Relaxed crystal structures

Cu2CdGeTe3Se (Cm), relaxed in r2SCAN:
{"group": "Cm", "cell": {"a": 8.589, "b": 8.606, "c": 7.247, "beta": 125.77}, "sites": [["Cu", "4b", 0, 0.2375, 0], ["Cd", "2a", 0.4863, 0, 0.4775], ["Ge", "2a", 0.0084, 0, 0.4822], ["Te", "2a", 0.6298, 0, 0.209], ["Te", "4b", 0.1348, 0.2367, 0.7635], ["Se", "2a", 0.1004, 0, 0.2205]]}
